Relaxed point defects in Ca2Ge7O16 (P-4b2)

Each is one defect in a periodic cell, named by the atoms that it adds and removes. Nearby atoms may have rearranged, and its site needn't be the most stable one. Unless it was free, the lattice is the bulk crystal's, which may come from another functional.

Na in place of one Ca atom (Ca7Ge28NaO64, charge +1), loosely relaxed in r2SCAN:
100
Lattice="0 0 9.3027 11.3725 0 0 0 11.3725 0" pbc="T T T"
Ca 3.857 1.87 0.029
Ge 1.515 3.933 0.286
Na 1.88 7.795 0.392
O 8.842 5.906 0.943
O 9.541 8.686 0.891
O 8.191 0.245 0.998
O 7.662 2.986 1.044
O 0.005 6.944 1.127
O 3.771 8.406 1.095
O 5.713 10.061 1.138
O 3.241 11.112 1.071
O 5.744 1.383 1.2
O 2.348 5.32 1.161
O 1.957 2.479 1.251
O 11.348 4.254 1.27
O 6.451 7.28 1.434
O 4.81 3.978 1.545
O 0.794 9.83 1.541
O 10.605 1.469 1.625
Ge 6.395 3.44 2.214
Ge 4.96 7.838 2.244
Ge 10.63 9.235 2.193
Ge 7.751 6.363 2.262
Ge 5.685 11.369 2.314
Ge 9.166 0.691 2.398
Ge 0.707 1.978 2.447
Ge 3.567 4.933 2.418
Ge 0.046 5.68 2.351
Ge 2.178 10.599 2.385
O 7.163 4.872 3.007
O 4.154 6.457 3.075
O 9.704 10.501 3.068
O 1.601 0.677 3.262
O 7.063 0.032 3.434
O 9.995 5.647 3.406
O 8.288 7.594 3.431
O 11.031 8.124 3.497
O 4.369 11.356 3.496
O 8.697 1.946 3.568
O 5.963 2.472 3.629
O 1.302 5.705 3.617
O 5.419 8.884 3.593
O 2.708 9.396 3.57
O 0.305 3.154 3.692
O 3.048 3.864 3.754
Ge 9.746 7.169 4.507
Ca 9.47 3.808 4.648
Ca 7.53 9.488 4.556
Ge 7.205 1.515 4.654
Ca 3.813 1.867 4.681
Ge 1.471 4.173 4.721
Ca 1.789 7.695 4.714
Ge 4.194 9.837 4.651
O 8.819 5.959 5.602
O 9.356 8.708 5.587
O 8.21 0.283 5.654
O 7.614 3.025 5.719
O 11.189 7.121 5.69
O 3.749 8.328 5.72
O 3.236 11.066 5.707
O 5.716 1.336 5.839
O 1.972 2.723 5.809
O 11.327 4.385 5.839
O 5.695 10.021 5.805
O 2.171 5.455 6.114
O 0.862 9.729 6.08
O 10.62 1.607 6.238
O 6.453 7.307 6.182
O 4.812 4.039 6.259
Ge 10.666 9.157 6.679
Ge 6.418 3.53 6.92
Ge 0.152 5.826 6.852
Ge 7.796 6.429 6.95
Ge 4.927 7.835 6.945
Ge 9.273 0.674 7.008
Ge 0.771 2.133 6.975
Ge 2.157 10.595 7.029
Ge 5.701 11.345 6.975
Ge 3.566 4.949 7.151
O 9.901 10.484 7.633
O 7.264 4.909 7.717
O 1.585 0.755 7.764
O 4.214 6.435 7.816
O 1.041 7.202 7.789
O 10.297 5.644 8.133
O 8.51 7.572 8.122
O 7.083 11.353 8.09
O 4.389 0.014 8.155
O 8.766 1.883 8.215
O 11.261 8.107 8.152
O 5.408 8.913 8.249
O 2.68 9.446 8.248
O 6.007 2.473 8.269
O 0.381 3.287 8.293
O 2.95 3.833 8.386
Ca 9.505 3.798 9.247
Ge 7.251 1.478 9.273
Ge 9.903 7.075 9.297
Ca 7.568 9.423 9.26
Ge 4.165 9.857 9.3

Na in place of one Ca atom (Ca15Ge56NaO128, charge -1), relaxed in r2SCAN:
200
Lattice="0 11.3725 -9.3027 11.3725 0 -9.3027 -11.3725 0 -9.3027" pbc="T T T"
Ge 2.138 10.626 -25.53
O -1.589 10.59 -24.809
O -0.296 8.164 -24.304
Ca 1.876 7.57 -23.243
O 3.755 8.342 -22.189
O -1.952 8.707 -22.196
O 3.202 11.07 -22.217
O 0.022 4.364 -22.076
O -0.013 7.033 -22.094
O -5.697 10.025 -22.085
O 5.681 10.033 -22.094
O 0.769 9.806 -21.732
Ge -0.748 9.233 -20.99
Ge 0.044 5.713 -20.91
Ge -3.545 6.431 -20.879
Ge 2.137 10.606 -20.872
Ge -5.689 11.371 -20.935
Ge 5.676 11.36 -20.922
O 4.209 6.414 -20.16
O -1.599 10.594 -20.166
O -1.319 5.698 -19.779
O 1.407 5.672 -19.795
O -7.03 11.361 -19.777
O 4.339 11.352 -19.771
O -3.024 7.621 -19.677
O -0.312 8.17 -19.669
O 5.394 8.893 -19.655
O 2.656 9.406 -19.689
O 0.295 3.206 -19.631
O -5.981 8.888 -19.649
Ca -1.866 3.818 -18.607
Ge 1.534 4.192 -18.603
Ge -1.49 7.217 -18.61
Na 1.874 7.562 -18.606
Ca -3.805 9.493 -18.615
Ca 7.543 9.485 -18.607
Ge 4.123 9.809 -18.607
Ge -7.205 9.852 -18.607
O -2.479 5.979 -17.582
O -8.17 11.076 -17.565
O 3.206 11.08 -17.559
O 1.938 2.659 -17.535
O -3.74 3.018 -17.533
O 2.485 5.371 -17.543
O 3.721 8.342 -17.525
O -7.628 8.35 -17.534
O -1.962 8.708 -17.529
O 9.425 8.704 -17.536
O 0.015 4.358 -17.431
O -0.01 7.082 -17.424
O -5.696 10.027 -17.437
O 5.666 10.024 -17.442
O -0.786 1.587 -17.062
O -4.9 7.27 -17.063
O 6.465 7.274 -17.056
O -10.592 9.784 -17.06
O 0.729 9.892 -17.052
O 4.91 4.086 -17.048
Ge 0.744 2.142 -16.335
Ge -4.939 3.55 -16.335
Ge 0.026 5.725 -16.304
Ge -6.425 7.825 -16.334
Ge 4.92 7.823 -16.342
Ge -0.743 9.223 -16.341
Ge 10.624 9.231 -16.334
Ge -5.686 11.369 -16.279
Ge 5.675 11.362 -16.291
Ge -2.142 0.745 -16.235
Ge -7.827 4.943 -16.23
Ge 3.55 4.937 -16.223
Ge -3.531 6.433 -16.243
Ge 7.817 6.43 -16.231
Ge 2.127 10.635 -16.233
O 1.58 0.779 -15.501
O -4.091 4.906 -15.509
O 7.28 4.898 -15.497
O -7.269 6.469 -15.506
O 4.122 6.453 -15.482
O -1.616 10.571 -15.495
O -1.324 5.706 -15.138
O 1.344 5.671 -15.117
O -7.032 11.36 -15.129
O 4.348 11.367 -15.12
O -2.673 1.946 -15.037
O -5.398 2.49 -14.997
O 5.981 2.475 -14.987
O 0.291 3.191 -14.988
O 3.022 3.734 -15.017
O -3.012 7.627 -15.033
O 8.353 7.629 -15.035
O -0.282 8.183 -14.983
O -5.974 8.892 -15.001
O 5.385 8.888 -14.997
O -8.701 9.422 -15.034
O 2.657 9.441 -15.024
Ge -4.174 1.52 -13.962
Ca -7.568 1.883 -13.954
Ca -1.877 3.818 -13.971
Ge 1.516 4.163 -13.956
Ge -1.506 7.204 -13.962
Ge 9.85 7.202 -13.954
Ca 1.884 7.561 -13.972
Ca -3.803 9.49 -13.956
Ca 7.555 9.493 -13.967
Ge -7.202 9.85 -13.952
Ge 4.164 9.855 -13.96
Ca 3.807 1.868 -13.944
Ca 9.506 3.808 -13.937
Ge -9.853 4.18 -13.949
O -3.21 0.294 -12.924
O -9.431 2.674 -12.878
O 1.944 2.667 -12.874
O -3.747 3.019 -12.887
O 7.632 3.013 -12.874
O -8.873 5.404 -12.931
O 2.48 5.39 -12.91
O -2.469 5.976 -12.921
O 8.88 5.976 -12.92
O 3.737 8.356 -12.878
O -1.941 8.7 -12.877
O 3.207 11.083 -12.91
O -5.679 1.339 -12.787
O 5.699 1.337 -12.773
O 0.007 4.341 -12.783
O -0.001 7.032 -12.78
O -0.788 1.594 -12.413
O -6.491 4.07 -12.414
O 4.905 4.097 -12.405
O -4.879 7.302 -12.426
O 6.465 7.267 -12.411
O 0.784 9.788 -12.406
Ge 0.744 2.13 -11.68
Ge -10.624 2.153 -11.668
Ge -4.955 3.547 -11.69
Ge 6.432 3.543 -11.675
Ge -6.423 7.812 -11.678
Ge 4.939 7.824 -11.684
Ge -0.742 9.23 -11.681
Ge -2.144 0.748 -11.588
Ge 9.237 0.746 -11.576
Ge -7.84 4.944 -11.567
Ge 3.545 4.936 -11.577
Ge 0.002 5.685 -11.632
Ge -3.545 6.434 -11.594
Ge 2.139 10.631 -11.578
O 1.587 0.777 -10.855
O -4.092 4.901 -10.87
O 4.099 6.466 -10.851
O -1.58 10.59 -10.85
O -9.787 0.784 -10.848
O 7.274 4.901 -10.849
O -4.346 0.011 -10.479
O 7.033 0.011 -10.478
O -1.34 5.694 -10.477
O 1.343 5.672 -10.475
O -2.669 1.946 -10.383
O 8.704 1.946 -10.378
O -8.347 3.72 -10.381
O 3.019 3.738 -10.375
O -3.016 7.628 -10.384
O 2.666 9.429 -10.378
O -5.391 2.48 -10.345
O 5.975 2.483 -10.338
O 0.292 3.199 -10.343
O -0.292 8.167 -10.342
Ge -4.166 1.519 -9.305
Ge 7.203 1.516 -9.304
Ca -7.564 1.878 -9.295
Ca 3.799 1.856 -9.304
Ca -1.878 3.807 -9.304
Ge 1.517 4.163 -9.303
Ge -1.522 7.202 -9.305
Ca 1.876 7.561 -9.304
O -3.204 0.294 -8.264
O 8.17 0.288 -8.27
O 2.482 5.394 -8.267
O -2.486 5.977 -8.264
O 1.942 2.669 -8.224
O -3.739 3.015 -8.225
O -5.673 1.339 -8.13
O 5.697 1.346 -8.13
O 0.009 4.344 -8.131
O -0.013 7.028 -8.133
O 4.905 4.105 -7.758
O -0.785 1.594 -7.738
Ge 0.748 2.141 -7.014
Ge -4.936 3.54 -7.02
Ge -0.001 5.687 -6.976
Ge -2.14 0.733 -6.918
O 1.614 0.805 -6.182
O -4.345 0.007 -5.822
O 7.024 0.013 -5.835
O -1.344 5.692 -5.824
O 1.347 5.685 -5.829
O -2.667 1.941 -5.721
O 0.29 3.216 -5.686
O 3.014 3.743 -5.732
Ge -4.166 1.511 -4.646
O -3.195 0.288 -3.611
O -0.78 1.596 -3.098
